Relaxed structures from a DFT study of the etch step HBr(g) → Br (on 1 Al) + H (on 1 O) (HBr splitting its H-Br bond, starting over Al and O) on amorphous Al2O3 with 7.2 F per nm²

They can include metastable forms, forms that only their symmetry keeps from distorting, and reference structures, such as a clean host or a free molecule. Many lattices were held, and may come from another functional. Learned potentials proposed many of the starting structures, and made any amorphous part.

A slab (36 Al, 8 F, 6 H and 53 O atoms), relaxed in r2SCAN+rVV10 with the first 52 atoms held:
103
Lattice="10.3634 0 0 -0.0736 10.699 0 0 0 25" pbc="T T F"
H 0.559 4.656 6
H 9.607 0.713 6.199
H 5.632 10.403 6.731
O 0.467 5.129 6.829
O 9.748 10.666 6.761
H 9.216 6.821 7.071
O 5.081 10.394 7.52
H 5.85 3.325 7.611
H 1.074 0.032 7.696
O 8.667 6.339 7.703
O 9.895 2.857 7.856
O 7.309 9.059 7.923
O 7.394 1.112 8.008
O 5.21 2.731 8.013
O 2.407 3.369 8.13
Al 9.449 4.684 8.081
Al 1.776 5.05 8.104
O 2.843 6.349 8.106
Al 8.641 10.293 8.097
O 1.708 0.529 8.281
Al 1.059 2.227 8.485
Al 5.694 1.061 8.626
O 7.882 4.029 8.639
O 9.609 8.793 8.656
Al 8.473 2.212 8.85
Al 5.698 9.097 8.78
Al 8.071 7.672 8.858
O 3.776 9.044 9.201
Al 3.864 3.176 9.336
O 0.419 4.942 9.326
O 9.387 0.712 9.424
Al 3.141 7.388 9.432
O 4.031 1.361 9.509
O 6.329 7.542 9.528
Al 2.936 10.63 9.5
O 5.972 10.427 9.972
Al 6.879 4.149 10.114
O 0.801 2.328 10.245
O 5.134 4.168 10.174
Al 10.305 8.272 10.16
O 1.593 7.613 10.329
O 9.011 7.104 10.36
O 7.605 2.534 10.503
O 2.728 4.054 10.619
Al 0.226 0.58 10.739
O 4.096 6.629 10.674
Al 0.954 4.024 10.781
O 1.936 10.629 10.955
O 7.274 5.504 11.122
Al 5.875 6.843 11.183
O 9.971 9.604 11.252
Al 4.009 4.947 11.604
Al 8.884 5.941 11.689
Al 5.891 10.093 11.684
O 10.069 4.608 11.883
Al 8.131 1.838 12.043
Al 1.981 7.239 12.043
O 9.811 1.27 12.223
O 6.341 8.378 12.21
O 7.017 0.556 12.472
O 2.475 5.627 12.525
O 5.213 5.705 12.649
O 0.299 7.428 12.658
Al 2.602 10.424 12.69
O 4.459 10.549 12.662
Al 10.069 9.133 12.904
O 2.76 8.526 12.981
O 8.049 3.247 13.1
O 2.308 1.423 13.336
O 5.234 2.49 13.307
O 8.615 5.896 13.504
O 0.897 10.178 13.585
Al 0.457 1.201 13.745
Al 9.572 4.26 13.691
Al 5.752 0.691 13.946
F 0.456 3.011 13.887
O 8.833 8.492 13.944
Al 7.044 8.493 13.963
Al 3.628 2.33 14.052
Al 6.648 3.156 14.21
Al 2.255 5.224 14.265
Al 5.103 5.931 14.388
Al 9.964 6.966 14.37
O 0.542 5.431 14.473
O 3.255 3.9 14.56
Al 2.742 8.145 14.726
O 6.596 9.997 14.688
O 6.472 7.039 14.78
O 3.449 6.527 14.858
O 9.526 1.197 15.022
O 6.179 4.646 15.022
F 4.28 1.041 15.064
O 6.832 1.675 15.084
Al 7.68 5.642 15.114
F 1.039 7.873 15.163
O 8.701 4.085 15.363
F 3.395 9.334 15.636
Al 7.938 0.4 15.669
F 8.927 6.682 15.856
Al 9.41 2.637 16.134
F 8.336 9.856 16.67
F 0.519 2.999 16.791
F 8.309 1.766 17.121

A slab (36 Al, 1 Br, 8 F, 7 H and 53 O atoms), relaxed in r2SCAN+rVV10 with the first 52 atoms held:
105
Lattice="10.3634 0 0 -0.0736 10.699 0 0 0 25" pbc="T T F"
H 0.559 4.656 6
H 9.607 0.713 6.199
H 5.632 10.403 6.731
O 0.467 5.129 6.829
O 9.748 10.666 6.761
H 9.216 6.821 7.071
O 5.081 10.394 7.52
H 5.85 3.325 7.611
H 1.074 0.032 7.696
O 8.667 6.339 7.703
O 9.895 2.857 7.856
O 7.309 9.059 7.923
O 7.394 1.112 8.008
O 5.21 2.731 8.013
O 2.407 3.369 8.13
Al 9.449 4.684 8.081
Al 1.776 5.05 8.104
O 2.843 6.349 8.106
Al 8.641 10.293 8.097
O 1.708 0.529 8.281
Al 1.059 2.227 8.485
Al 5.694 1.061 8.626
O 7.882 4.029 8.639
O 9.609 8.793 8.656
Al 8.473 2.212 8.85
Al 5.698 9.097 8.78
Al 8.071 7.672 8.858
O 3.776 9.044 9.201
Al 3.864 3.176 9.336
O 0.419 4.942 9.326
O 9.387 0.712 9.424
Al 3.141 7.388 9.432
O 4.031 1.361 9.509
O 6.329 7.542 9.528
Al 2.936 10.63 9.5
O 5.972 10.427 9.972
Al 6.879 4.149 10.114
O 0.801 2.328 10.245
O 5.134 4.168 10.174
Al 10.305 8.272 10.16
O 1.593 7.613 10.329
O 9.011 7.104 10.36
O 7.605 2.534 10.503
O 2.728 4.054 10.619
Al 0.226 0.58 10.739
O 4.096 6.629 10.674
Al 0.954 4.024 10.781
O 1.936 10.629 10.955
O 7.274 5.504 11.122
Al 5.875 6.843 11.183
O 9.971 9.604 11.252
Al 4.009 4.947 11.604
Al 8.874 5.949 11.701
Al 5.904 10.089 11.684
O 10.065 4.617 11.872
Al 8.14 1.835 12.035
Al 1.985 7.245 12.04
O 9.813 1.251 12.239
O 6.352 8.367 12.206
O 7.034 0.549 12.479
O 2.48 5.636 12.514
O 5.218 5.714 12.64
O 0.305 7.445 12.655
Al 2.606 10.425 12.694
O 4.473 10.54 12.669
Al 10.081 9.143 12.905
O 2.765 8.534 12.978
O 8.065 3.232 13.097
O 5.265 2.449 13.323
O 2.322 1.42 13.352
O 8.622 5.923 13.514
O 0.898 10.189 13.601
Al 9.567 4.289 13.679
Al 0.465 1.211 13.765
F 0.439 3.007 13.846
Al 5.749 0.685 13.945
Al 7.057 8.429 13.938
O 8.845 8.536 13.966
Al 3.648 2.324 14.059
Al 6.681 3.139 14.209
Al 2.278 5.229 14.253
Al 9.978 6.956 14.35
Al 5.138 5.905 14.384
O 3.304 3.915 14.507
O 0.569 5.432 14.455
Al 2.771 8.135 14.722
O 6.625 9.958 14.651
O 3.479 6.52 14.849
O 6.488 7.024 14.827
O 6.201 4.616 14.987
F 4.298 1.032 15.079
O 9.519 1.195 15.096
O 6.866 1.661 15.12
F 1.068 7.872 15.149
O 8.775 4.1 15.339
Al 7.686 5.619 15.334
Al 7.937 0.321 15.51
F 3.434 9.326 15.624
F 9.009 6.739 15.85
Al 9.523 2.704 16.15
F 0.762 2.937 16.523
F 8.166 10.268 16.944
F 8.502 2.53 17.496
H 7.766 3.876 17.789
Br 7.242 5.272 17.92

A slab (36 Al, 1 Br, 8 F, 7 H and 53 O atoms), relaxed in r2SCAN+rVV10 with the first 52 atoms held:
105
Lattice="10.3634 0 0 -0.0736 10.699 0 0 0 25" pbc="T T F"
H 0.559 4.656 6
H 9.607 0.713 6.199
H 5.632 10.403 6.731
O 0.467 5.129 6.829
O 9.748 10.666 6.761
H 9.216 6.821 7.071
O 5.081 10.394 7.52
H 5.85 3.325 7.611
H 1.074 0.032 7.696
O 8.667 6.339 7.703
O 9.895 2.857 7.856
O 7.309 9.059 7.923
O 7.394 1.112 8.008
O 5.21 2.731 8.013
O 2.407 3.369 8.13
Al 9.449 4.684 8.081
Al 1.776 5.05 8.104
O 2.843 6.349 8.106
Al 8.641 10.293 8.097
O 1.708 0.529 8.281
Al 1.059 2.227 8.485
Al 5.694 1.061 8.626
O 7.882 4.029 8.639
O 9.609 8.793 8.656
Al 8.473 2.212 8.85
Al 5.698 9.097 8.78
Al 8.071 7.672 8.858
O 3.776 9.044 9.201
Al 3.864 3.176 9.336
O 0.419 4.942 9.326
O 9.387 0.712 9.424
Al 3.141 7.388 9.432
O 4.031 1.361 9.509
O 6.329 7.542 9.528
Al 2.936 10.63 9.5
O 5.972 10.427 9.972
Al 6.879 4.149 10.114
O 0.801 2.328 10.245
O 5.134 4.168 10.174
Al 10.305 8.272 10.16
O 1.593 7.613 10.329
O 9.011 7.104 10.36
O 7.605 2.534 10.503
O 2.728 4.054 10.619
Al 0.226 0.58 10.739
O 4.096 6.629 10.674
Al 0.954 4.024 10.781
O 1.936 10.629 10.955
O 7.274 5.504 11.122
Al 5.875 6.843 11.183
O 9.971 9.604 11.252
Al 4.009 4.947 11.604
Al 8.88 5.938 11.702
Al 5.888 10.099 11.681
O 10.07 4.603 11.891
Al 8.132 1.843 12.046
Al 1.993 7.238 12.039
O 9.81 1.267 12.228
O 6.341 8.385 12.199
O 7.011 0.566 12.469
O 2.485 5.626 12.528
O 5.217 5.711 12.641
O 0.308 7.43 12.65
Al 2.6 10.429 12.688
O 4.457 10.556 12.658
Al 10.079 9.135 12.9
O 2.77 8.528 12.978
O 8.052 3.242 13.117
O 2.296 1.427 13.334
O 5.224 2.496 13.309
O 8.617 5.896 13.527
O 0.904 10.175 13.59
Al 9.56 4.27 13.714
Al 0.445 1.192 13.756
Al 5.748 0.699 13.937
F 0.418 2.992 13.939
Al 7.055 8.499 13.936
O 8.841 8.506 13.936
Al 3.617 2.327 14.055
Al 6.64 3.166 14.211
Al 2.268 5.222 14.268
Al 9.98 6.957 14.342
Al 5.135 5.951 14.377
O 0.555 5.424 14.468
O 3.228 3.879 14.589
Al 2.764 8.14 14.72
O 6.596 9.998 14.675
O 6.492 7.06 14.768
O 3.472 6.522 14.851
O 9.508 1.15 15.044
O 6.18 4.654 15.013
F 4.272 1.03 15.057
O 6.82 1.679 15.089
F 1.062 7.868 15.147
Al 7.678 5.657 15.245
O 8.709 4.088 15.402
Al 7.906 0.386 15.682
F 3.422 9.309 15.654
F 9.009 6.727 15.841
Al 9.399 2.614 16.138
F 0.505 2.935 16.823
F 8.177 9.835 16.753
F 8.293 1.746 17.131
H 7.351 7.611 17.627
Br 6.889 6.273 17.877

A slab (36 Al, 1 Br, 8 F, 7 H and 53 O atoms), relaxed in r2SCAN+rVV10 with the first 52 atoms held:
105
Lattice="10.3634 0 0 -0.0736 10.699 0 0 0 25" pbc="T T F"
H 0.559 4.656 6
H 9.607 0.713 6.199
H 5.632 10.403 6.731
O 0.467 5.129 6.829
O 9.748 10.666 6.761
H 9.216 6.821 7.071
O 5.081 10.394 7.52
H 5.85 3.325 7.611
H 1.074 0.032 7.696
O 8.667 6.339 7.703
O 9.895 2.857 7.856
O 7.309 9.059 7.923
O 7.394 1.112 8.008
O 5.21 2.731 8.013
O 2.407 3.369 8.13
Al 9.449 4.684 8.081
Al 1.776 5.05 8.104
O 2.843 6.349 8.106
Al 8.641 10.293 8.097
O 1.708 0.529 8.281
Al 1.059 2.227 8.485
Al 5.694 1.061 8.626
O 7.882 4.029 8.639
O 9.609 8.793 8.656
Al 8.473 2.212 8.85
Al 5.698 9.097 8.78
Al 8.071 7.672 8.858
O 3.776 9.044 9.201
Al 3.864 3.176 9.336
O 0.419 4.942 9.326
O 9.387 0.712 9.424
Al 3.141 7.388 9.432
O 4.031 1.361 9.509
O 6.329 7.542 9.528
Al 2.936 10.63 9.5
O 5.972 10.427 9.972
Al 6.879 4.149 10.114
O 0.801 2.328 10.245
O 5.134 4.168 10.174
Al 10.305 8.272 10.16
O 1.593 7.613 10.329
O 9.011 7.104 10.36
O 7.605 2.534 10.503
O 2.728 4.054 10.619
Al 0.226 0.58 10.739
O 4.096 6.629 10.674
Al 0.954 4.024 10.781
O 1.936 10.629 10.955
O 7.274 5.504 11.122
Al 5.875 6.843 11.183
O 9.971 9.604 11.252
Al 4.009 4.947 11.604
Al 8.886 5.94 11.69
Al 5.889 10.093 11.682
O 10.067 4.599 11.884
Al 8.13 1.839 12.043
Al 1.983 7.23 12.044
O 9.81 1.274 12.223
O 6.339 8.379 12.209
O 7.013 0.559 12.469
O 2.482 5.624 12.543
O 5.224 5.702 12.641
O 0.294 7.42 12.65
Al 2.596 10.424 12.686
O 4.456 10.552 12.658
Al 10.071 9.126 12.901
O 2.753 8.533 12.972
O 8.049 3.245 13.106
O 2.297 1.423 13.333
O 5.221 2.495 13.294
O 8.615 5.891 13.506
O 0.891 10.176 13.586
Al 0.447 1.193 13.745
Al 9.578 4.26 13.692
Al 5.74 0.694 13.934
F 0.441 2.996 13.934
O 8.833 8.492 13.942
Al 3.616 2.335 14.044
Al 7.046 8.493 13.957
Al 6.632 3.158 14.195
Al 2.266 5.245 14.311
Al 5.119 5.943 14.376
Al 9.968 6.962 14.37
O 0.538 5.424 14.459
O 3.24 3.893 14.575
Al 2.748 8.157 14.719
O 6.579 9.994 14.679
O 3.483 6.556 14.824
O 6.486 7.042 14.78
O 9.506 1.174 15.023
O 6.183 4.648 15.013
F 4.275 1.048 15.055
O 6.828 1.676 15.069
Al 7.685 5.642 15.116
F 1.043 7.874 15.141
O 8.709 4.086 15.376
F 3.378 9.356 15.633
Al 7.91 0.373 15.658
F 8.933 6.679 15.856
Al 9.344 2.606 16.12
F 8.315 9.831 16.658
F 0.439 2.92 16.876
F 8.264 1.732 17.121
H 1.282 4.292 17.353
Br 2.023 5.509 17.618

A slab (36 Al, 1 Br, 8 F, 7 H and 53 O atoms), relaxed in r2SCAN+rVV10 with the first 52 atoms held:
105
Lattice="10.3634 0 0 -0.0736 10.699 0 0 0 25" pbc="T T F"
H 0.559 4.656 6
H 9.607 0.713 6.199
H 5.632 10.403 6.731
O 0.467 5.129 6.829
O 9.748 10.666 6.761
H 9.216 6.821 7.071
O 5.081 10.394 7.52
H 5.85 3.325 7.611
H 1.074 0.032 7.696
O 8.667 6.339 7.703
O 9.895 2.857 7.856
O 7.309 9.059 7.923
O 7.394 1.112 8.008
O 5.21 2.731 8.013
O 2.407 3.369 8.13
Al 9.449 4.684 8.081
Al 1.776 5.05 8.104
O 2.843 6.349 8.106
Al 8.641 10.293 8.097
O 1.708 0.529 8.281
Al 1.059 2.227 8.485
Al 5.694 1.061 8.626
O 7.882 4.029 8.639
O 9.609 8.793 8.656
Al 8.473 2.212 8.85
Al 5.698 9.097 8.78
Al 8.071 7.672 8.858
O 3.776 9.044 9.201
Al 3.864 3.176 9.336
O 0.419 4.942 9.326
O 9.387 0.712 9.424
Al 3.141 7.388 9.432
O 4.031 1.361 9.509
O 6.329 7.542 9.528
Al 2.936 10.63 9.5
O 5.972 10.427 9.972
Al 6.879 4.149 10.114
O 0.801 2.328 10.245
O 5.134 4.168 10.174
Al 10.305 8.272 10.16
O 1.593 7.613 10.329
O 9.011 7.104 10.36
O 7.605 2.534 10.503
O 2.728 4.054 10.619
Al 0.226 0.58 10.739
O 4.096 6.629 10.674
Al 0.954 4.024 10.781
O 1.936 10.629 10.955
O 7.274 5.504 11.122
Al 5.875 6.843 11.183
O 9.971 9.604 11.252
Al 4.009 4.947 11.604
Al 8.88 5.939 11.703
Al 5.888 10.099 11.681
O 10.07 4.603 11.891
Al 8.132 1.843 12.046
Al 1.993 7.237 12.039
O 9.811 1.267 12.228
O 6.341 8.384 12.2
O 7.011 0.566 12.469
O 2.484 5.626 12.529
O 5.217 5.711 12.641
O 0.308 7.429 12.65
Al 2.6 10.429 12.688
O 4.457 10.555 12.659
Al 10.079 9.135 12.9
O 2.77 8.528 12.976
O 8.051 3.242 13.116
O 2.296 1.427 13.334
O 5.223 2.496 13.309
O 8.616 5.896 13.527
O 0.904 10.175 13.589
Al 9.56 4.269 13.713
Al 0.446 1.192 13.755
Al 5.748 0.699 13.937
F 0.421 2.993 13.937
Al 7.055 8.499 13.938
O 8.841 8.506 13.936
Al 3.617 2.327 14.055
Al 6.64 3.166 14.209
Al 2.267 5.222 14.269
Al 9.979 6.958 14.342
Al 5.135 5.952 14.377
O 0.554 5.424 14.468
O 3.227 3.879 14.591
Al 2.763 8.14 14.718
O 6.597 9.999 14.674
O 6.491 7.06 14.772
O 3.472 6.522 14.851
O 9.511 1.153 15.045
O 6.18 4.654 15.011
F 4.273 1.031 15.058
O 6.82 1.679 15.088
F 1.062 7.868 15.147
Al 7.679 5.655 15.245
O 8.71 4.088 15.401
F 3.419 9.315 15.647
Al 7.907 0.388 15.68
F 9.009 6.727 15.842
Al 9.402 2.616 16.14
F 0.504 2.943 16.832
F 8.183 9.839 16.751
F 8.293 1.749 17.131
H 7.364 7.558 17.664
Br 6.905 6.213 17.881

A slab (36 Al, 1 Br, 8 F, 7 H and 53 O atoms), relaxed in r2SCAN+rVV10 with the first 52 atoms held:
105
Lattice="10.3634 0 0 -0.0736 10.699 0 0 0 25" pbc="T T F"
H 0.559 4.656 6
H 9.607 0.713 6.199
H 5.632 10.403 6.731
O 0.467 5.129 6.829
O 9.748 10.666 6.761
H 9.216 6.821 7.071
O 5.081 10.394 7.52
H 5.85 3.325 7.611
H 1.074 0.032 7.696
O 8.667 6.339 7.703
O 9.895 2.857 7.856
O 7.309 9.059 7.923
O 7.394 1.112 8.008
O 5.21 2.731 8.013
O 2.407 3.369 8.13
Al 9.449 4.684 8.081
Al 1.776 5.05 8.104
O 2.843 6.349 8.106
Al 8.641 10.293 8.097
O 1.708 0.529 8.281
Al 1.059 2.227 8.485
Al 5.694 1.061 8.626
O 7.882 4.029 8.639
O 9.609 8.793 8.656
Al 8.473 2.212 8.85
Al 5.698 9.097 8.78
Al 8.071 7.672 8.858
O 3.776 9.044 9.201
Al 3.864 3.176 9.336
O 0.419 4.942 9.326
O 9.387 0.712 9.424
Al 3.141 7.388 9.432
O 4.031 1.361 9.509
O 6.329 7.542 9.528
Al 2.936 10.63 9.5
O 5.972 10.427 9.972
Al 6.879 4.149 10.114
O 0.801 2.328 10.245
O 5.134 4.168 10.174
Al 10.305 8.272 10.16
O 1.593 7.613 10.329
O 9.011 7.104 10.36
O 7.605 2.534 10.503
O 2.728 4.054 10.619
Al 0.226 0.58 10.739
O 4.096 6.629 10.674
Al 0.954 4.024 10.781
O 1.936 10.629 10.955
O 7.274 5.504 11.122
Al 5.875 6.843 11.183
O 9.971 9.604 11.252
Al 4.009 4.947 11.604
Al 8.836 5.967 11.69
Al 5.944 10.088 11.673
O 9.988 4.687 11.776
Al 8.163 1.818 12.043
Al 2.008 7.316 12.042
O 9.858 1.292 12.234
O 6.357 8.361 12.16
O 2.483 5.705 12.488
O 7.164 0.423 12.56
O 5.224 5.696 12.635
O 4.554 10.603 12.631
F 1.158 3.272 12.685
O 0.377 7.549 12.739
Al 2.712 10.451 12.67
O 2.824 8.582 13.004
Al 10.098 9.284 12.965
O 8.204 3.189 13.14
O 2.633 1.459 13.326
O 5.585 2.457 13.438
Al 0.822 1.523 13.489
O 8.638 5.929 13.493
O 0.977 10.383 13.543
Al 9.784 4.085 13.56
Al 7.04 8.385 13.855
O 8.799 8.532 13.886
Al 5.935 0.71 13.967
Al 3.926 2.385 14.028
Al 2.289 5.203 14.168
Al 9.989 6.943 14.309
O 3.53 4.022 14.352
O 0.562 5.326 14.442
Al 5.043 5.76 14.38
Al 7 3.148 14.454
O 0.082 2.589 14.685
O 6.419 7 14.741
Al 2.785 8.122 14.729
O 6.207 9.741 14.683
O 3.43 6.493 14.863
F 4.478 1.103 15.132
O 6.206 4.612 15.064
Al 7.671 5.7 15.063
O 7.115 1.535 15.19
F 1.082 7.858 15.177
H 5.548 9.471 15.348
O 8.558 4.156 15.427
F 9.289 10.591 15.575
F 3.595 9.23 15.651
F 8.961 6.731 15.813
Al 9.854 3.256 16.181
Al 8.092 0.658 16.331
F 9.008 2.002 17.084
F 0.566 3.935 17.224
Br 6.951 10.237 17.965

A slab (36 Al, 1 Br, 8 F, 7 H and 53 O atoms), relaxed in r2SCAN+rVV10 with the first 52 atoms held:
105
Lattice="10.3634 0 0 -0.0736 10.699 0 0 0 25" pbc="T T F"
H 0.559 4.656 6
H 9.607 0.713 6.199
H 5.632 10.403 6.731
O 0.467 5.129 6.829
O 9.748 10.666 6.761
H 9.216 6.821 7.071
O 5.081 10.394 7.52
H 5.85 3.325 7.611
H 1.074 0.032 7.696
O 8.667 6.339 7.703
O 9.895 2.857 7.856
O 7.309 9.059 7.923
O 7.394 1.112 8.008
O 5.21 2.731 8.013
O 2.407 3.369 8.13
Al 9.449 4.684 8.081
Al 1.776 5.05 8.104
O 2.843 6.349 8.106
Al 8.641 10.293 8.097
O 1.708 0.529 8.281
Al 1.059 2.227 8.485
Al 5.694 1.061 8.626
O 7.882 4.029 8.639
O 9.609 8.793 8.656
Al 8.473 2.212 8.85
Al 5.698 9.097 8.78
Al 8.071 7.672 8.858
O 3.776 9.044 9.201
Al 3.864 3.176 9.336
O 0.419 4.942 9.326
O 9.387 0.712 9.424
Al 3.141 7.388 9.432
O 4.031 1.361 9.509
O 6.329 7.542 9.528
Al 2.936 10.63 9.5
O 5.972 10.427 9.972
Al 6.879 4.149 10.114
O 0.801 2.328 10.245
O 5.134 4.168 10.174
Al 10.305 8.272 10.16
O 1.593 7.613 10.329
O 9.011 7.104 10.36
O 7.605 2.534 10.503
O 2.728 4.054 10.619
Al 0.226 0.58 10.739
O 4.096 6.629 10.674
Al 0.954 4.024 10.781
O 1.936 10.629 10.955
O 7.274 5.504 11.122
Al 5.875 6.843 11.183
O 9.971 9.604 11.252
Al 4.009 4.947 11.604
Al 8.835 5.968 11.691
Al 5.943 10.089 11.673
O 9.987 4.688 11.774
Al 8.162 1.817 12.043
Al 2.009 7.317 12.042
O 9.858 1.291 12.235
O 6.356 8.361 12.159
O 2.482 5.705 12.487
O 7.163 0.423 12.561
O 5.224 5.696 12.634
O 4.554 10.606 12.63
F 1.157 3.273 12.681
O 0.377 7.549 12.739
Al 2.711 10.452 12.67
O 2.825 8.582 13.004
Al 10.098 9.284 12.966
O 8.205 3.188 13.143
O 2.632 1.46 13.327
O 5.585 2.456 13.441
Al 0.82 1.52 13.491
O 8.639 5.926 13.494
O 0.98 10.381 13.541
Al 9.788 4.085 13.554
Al 7.039 8.384 13.854
O 8.797 8.529 13.884
Al 5.934 0.711 13.968
Al 3.926 2.386 14.028
Al 2.288 5.203 14.167
Al 9.987 6.943 14.308
O 3.53 4.024 14.351
O 0.561 5.326 14.441
Al 5.043 5.76 14.378
Al 7.002 3.147 14.459
O 0.086 2.595 14.683
O 6.418 6.999 14.739
Al 2.784 8.123 14.729
O 6.206 9.74 14.682
O 3.43 6.494 14.86
F 4.476 1.102 15.133
O 6.205 4.612 15.063
Al 7.67 5.699 15.064
O 7.112 1.534 15.195
F 1.08 7.858 15.177
H 5.546 9.471 15.347
O 8.553 4.155 15.435
F 9.303 10.614 15.519
F 3.591 9.231 15.653
F 8.96 6.732 15.813
Al 9.859 3.263 16.179
Al 8.113 0.656 16.312
F 9.025 1.995 17.077
F 0.57 3.944 17.222
Br 7.025 10.196 17.952

A slab (36 Al, 1 Br, 8 F, 7 H and 53 O atoms), relaxed in r2SCAN+rVV10 with the first 52 atoms held:
105
Lattice="10.3634 0 0 -0.0736 10.699 0 0 0 25" pbc="T T F"
H 0.559 4.656 6
H 9.607 0.713 6.199
H 5.632 10.403 6.731
O 0.467 5.129 6.829
O 9.748 10.666 6.761
H 9.216 6.821 7.071
O 5.081 10.394 7.52
H 5.85 3.325 7.611
H 1.074 0.032 7.696
O 8.667 6.339 7.703
O 9.895 2.857 7.856
O 7.309 9.059 7.923
O 7.394 1.112 8.008
O 5.21 2.731 8.013
O 2.407 3.369 8.13
Al 9.449 4.684 8.081
Al 1.776 5.05 8.104
O 2.843 6.349 8.106
Al 8.641 10.293 8.097
O 1.708 0.529 8.281
Al 1.059 2.227 8.485
Al 5.694 1.061 8.626
O 7.882 4.029 8.639
O 9.609 8.793 8.656
Al 8.473 2.212 8.85
Al 5.698 9.097 8.78
Al 8.071 7.672 8.858
O 3.776 9.044 9.201
Al 3.864 3.176 9.336
O 0.419 4.942 9.326
O 9.387 0.712 9.424
Al 3.141 7.388 9.432
O 4.031 1.361 9.509
O 6.329 7.542 9.528
Al 2.936 10.63 9.5
O 5.972 10.427 9.972
Al 6.879 4.149 10.114
O 0.801 2.328 10.245
O 5.134 4.168 10.174
Al 10.305 8.272 10.16
O 1.593 7.613 10.329
O 9.011 7.104 10.36
O 7.605 2.534 10.503
O 2.728 4.054 10.619
Al 0.226 0.58 10.739
O 4.096 6.629 10.674
Al 0.954 4.024 10.781
O 1.936 10.629 10.955
O 7.274 5.504 11.122
Al 5.875 6.843 11.183
O 9.971 9.604 11.252
Al 4.009 4.947 11.604
Al 8.892 5.922 11.68
Al 5.879 10.126 11.678
O 10.073 4.576 11.88
Al 1.974 7.249 12.048
Al 8.136 1.863 12.051
O 9.809 1.277 12.219
O 6.338 8.4 12.183
O 7.008 0.588 12.47
O 2.457 5.63 12.523
O 5.205 5.706 12.682
O 0.309 7.445 12.673
Al 2.603 10.437 12.687
O 4.456 10.591 12.659
Al 10.08 9.128 12.912
O 2.765 8.534 12.99
O 8.055 3.254 13.135
O 2.307 1.458 13.334
O 5.249 2.546 13.332
O 8.617 5.917 13.434
O 0.913 10.19 13.573
Al 0.458 1.209 13.726
Al 9.51 4.303 13.721
Al 5.76 0.747 13.939
F 0.411 3.012 13.93
Al 7.028 8.549 13.885
O 8.798 8.508 13.936
Al 3.629 2.364 14.048
Al 6.665 3.222 14.233
Al 2.201 5.23 14.26
Al 9.832 6.923 14.341
Al 5.02 5.863 14.425
O 3.325 3.972 14.526
O 0.494 5.429 14.511
Al 2.668 8.134 14.732
O 6.584 10.034 14.666
O 5.998 7.386 14.848
O 3.362 6.51 14.889
O 9.54 1.101 15.01
F 4.272 1.067 15.056
O 6.836 1.716 15.101
O 6.288 4.76 15.076
F 0.963 7.888 15.16
O 8.81 3.933 15.487
H 5.641 7.935 15.568
Al 7.92 0.394 15.669
F 3.462 9.239 15.653
F 8.776 6.623 15.841
Al 7.739 5.2 16.086
Al 9.555 2.472 16.172
F 8.231 9.8 16.654
F 0.701 2.763 16.774
F 8.389 1.66 17.137
Br 7.137 5.279 18.236
